Relaxed structures from a DFT study of these cases:
- an inhibitor layer of diethyl disulfide (bound by Et2S2 → 2 C2H5S*) on bare TiN(100)
- a full inhibitor layer of diethyl disulfide (bound by Et2S2 → 2 C2H5S*) on bare TiN(100)

They can include metastable forms and reference structures, such as a clean host or a free molecule. Learned potentials proposed many of the starting structures, and made any amorphous part.

A slab (C16H40N80S8Ti80), relaxed in r2SCAN+rVV10 with the first 80 atoms held:
224
Lattice="13.3585 0 0 0 13.3585 0 0 0 25" pbc="T T F"
N 0 0 6
N 6.679 0 6
Ti 4.676 0.668 6
Ti 11.355 0.668 6
N 2.672 1.336 6
N 9.351 1.336 6
Ti 0.668 2.004 6
Ti 7.347 2.004 6
N 5.343 2.672 6
N 12.023 2.672 6
Ti 3.34 3.34 6
Ti 10.019 3.34 6
N 1.336 4.008 6
N 8.015 4.008 6
Ti 6.011 4.676 6
Ti 12.691 4.676 6
N 4.008 5.343 6
N 10.687 5.343 6
Ti 2.004 6.011 6
Ti 8.683 6.011 6
N 0 6.679 6
N 6.679 6.679 6
Ti 4.676 7.347 6
Ti 11.355 7.347 6
N 2.672 8.015 6
N 9.351 8.015 6
Ti 0.668 8.683 6
Ti 7.347 8.683 6
N 5.343 9.351 6
N 12.023 9.351 6
Ti 3.34 10.019 6
Ti 10.019 10.019 6
N 1.336 10.687 6
N 8.015 10.687 6
Ti 6.011 11.355 6
Ti 12.691 11.355 6
N 4.008 12.023 6
N 10.687 12.023 6
Ti 2.004 12.691 6
Ti 8.683 12.691 6
Ti 0 0 8.112
Ti 6.679 0 8.112
N 4.676 0.668 8.112
N 11.355 0.668 8.112
Ti 2.672 1.336 8.112
Ti 9.351 1.336 8.112
N 0.668 2.004 8.112
N 7.347 2.004 8.112
Ti 5.343 2.672 8.112
Ti 12.023 2.672 8.112
N 3.34 3.34 8.112
N 10.019 3.34 8.112
Ti 1.336 4.008 8.112
Ti 8.015 4.008 8.112
N 6.011 4.676 8.112
N 12.691 4.676 8.112
Ti 4.008 5.343 8.112
Ti 10.687 5.343 8.112
N 2.004 6.011 8.112
N 8.683 6.011 8.112
Ti 0 6.679 8.112
Ti 6.679 6.679 8.112
N 4.676 7.347 8.112
N 11.355 7.347 8.112
Ti 2.672 8.015 8.112
Ti 9.351 8.015 8.112
N 0.668 8.683 8.112
N 7.347 8.683 8.112
Ti 5.343 9.351 8.112
Ti 12.023 9.351 8.112
N 3.34 10.019 8.112
N 10.019 10.019 8.112
Ti 1.336 10.687 8.112
Ti 8.015 10.687 8.112
N 6.011 11.355 8.112
N 12.691 11.355 8.112
Ti 4.008 12.023 8.112
Ti 10.687 12.023 8.112
N 2.004 12.691 8.112
N 8.683 12.691 8.112
Ti 4.65 0.672 10.212
Ti 11.322 0.658 10.216
Ti 0.692 2 10.195
Ti 7.373 1.968 10.226
N 5.351 2.685 10.244
N 12.027 2.665 10.224
Ti 9.992 3.299 10.203
Ti 3.324 3.377 10.232
Ti 6.05 4.715 10.231
Ti 12.731 4.669 10.227
N 10.691 5.331 10.244
Ti 2.027 6.017 10.234
Ti 8.668 6.014 10.246
N 13.355 6.68 10.245
Ti 4.675 7.337 10.226
Ti 11.311 7.371 10.218
Ti 7.382 8.62 10.232
Ti 0.655 8.689 10.231
N 5.351 9.352 10.238
Ti 3.319 10.035 10.225
Ti 10.025 10.019 10.225
N 8.012 10.684 10.245
Ti 12.684 11.333 10.24
Ti 6 11.384 10.201
Ti 8.689 12.729 10.224
N 13.357 13.347 10.243
N 6.667 0.002 10.255
N 2.67 1.348 10.263
N 9.351 1.329 10.284
N 1.344 4.012 10.263
N 8.02 3.994 10.256
N 4.026 5.35 10.256
N 6.682 6.679 10.302
N 2.669 8.025 10.269
N 9.35 8.011 10.291
N 12.014 9.347 10.255
N 1.331 10.688 10.284
N 4.008 12.032 10.267
N 10.682 12.019 10.259
Ti 2.021 12.684 10.267
N 0.617 1.972 12.227
Ti 5.331 2.684 12.215
Ti 12.039 2.664 12.198
Ti 10.713 5.324 12.213
Ti 0.009 6.65 12.233
Ti 5.336 9.358 12.204
Ti 8.013 10.681 12.211
Ti 0.024 13.316 12.233
N 4.629 0.742 12.255
N 11.384 0.698 12.27
N 7.315 1.953 12.314
N 10.081 3.32 12.259
N 3.399 3.383 12.301
N 6.075 4.639 12.3
N 8.72 5.945 12.312
N 11.348 7.276 12.283
N 4.67 7.413 12.292
N 0.602 8.654 12.278
N 7.334 8.719 12.319
N 3.402 10.064 12.273
N 9.973 10.058 12.297
N 6.029 11.311 12.254
N 8.622 12.688 12.306
Ti 2.632 1.387 12.363
Ti 8.042 3.937 12.36
Ti 1.369 3.998 12.375
N 12.698 4.66 12.402
Ti 4.011 5.399 12.372
N 2.008 6.021 12.392
Ti 2.629 8.046 12.387
Ti 11.992 9.362 12.366
Ti 1.36 10.654 12.388
N 12.685 11.35 12.393
Ti 4.026 12.082 12.356
Ti 10.688 12.071 12.368
N 2.007 12.701 12.449
Ti 6.658 13.337 12.37
Ti 6.676 6.639 12.646
Ti 9.351 1.311 12.682
Ti 9.382 8.016 12.654
H 13.024 2.111 14.595
S 1.99 2.752 14.576
S 8.496 2.87 14.606
S 4.893 6.009 14.604
S 8.139 7.149 14.636
S 10.955 8.982 14.599
S 1.915 9.139 14.56
S 5.596 12.68 14.575
S 10.386 13.18 14.595
H 10.705 3.812 14.736
H 4.568 1.481 14.766
H 5.867 3.83 14.752
H 11.67 6.702 14.843
H 4.123 10.062 14.796
H 6.783 9.114 14.927
H 8.328 11.984 14.905
H 0.973 13.351 15.105
C 0.473 2.091 15.343
C 5.233 0.901 15.416
C 9.866 3.739 15.443
H 6.179 1.442 15.501
C 5.298 4.448 15.455
C 11.772 7.599 15.467
H 12.835 7.845 15.534
C 3.404 9.613 15.493
H 9.514 4.755 15.643
C 7.509 8.595 15.563
C 9.159 12.245 15.569
H 4.344 3.951 15.65
H 8.367 9.259 15.695
C 0.635 0.683 15.886
H 3.842 8.69 15.88
H 9.661 11.321 15.866
H 0.185 2.786 16.134
H 2.63 11.498 16.196
H 13.044 0.311 16.278
H 8.176 0.59 16.468
H 10.674 2.042 16.512
H 7.047 5.132 16.529
C 3.084 10.594 16.605
H 3.652 0.173 16.695
H 1.38 0.66 16.683
C 10.306 3.047 16.721
C 6.099 4.629 16.731
C 4.589 0.723 16.777
H 10.118 7.113 16.773
C 11.178 7.364 16.845
H 6.029 7.572 16.761
C 8.639 13.009 16.772
C 6.89 8.225 16.897
H 3.996 10.883 17.133
H 4.372 1.7 17.217
H 11.104 3.619 17.203
H 6.321 3.652 17.168
H 11.694 6.539 17.344
H 2.386 10.159 17.322
H 7.888 12.409 17.294
H 9.474 2.966 17.423
H 6.559 9.133 17.41
H 5.248 0.177 17.455
H 5.545 5.217 17.465
H 7.612 7.715 17.539
H 11.279 8.254 17.467
H 9.445 13.238 17.472
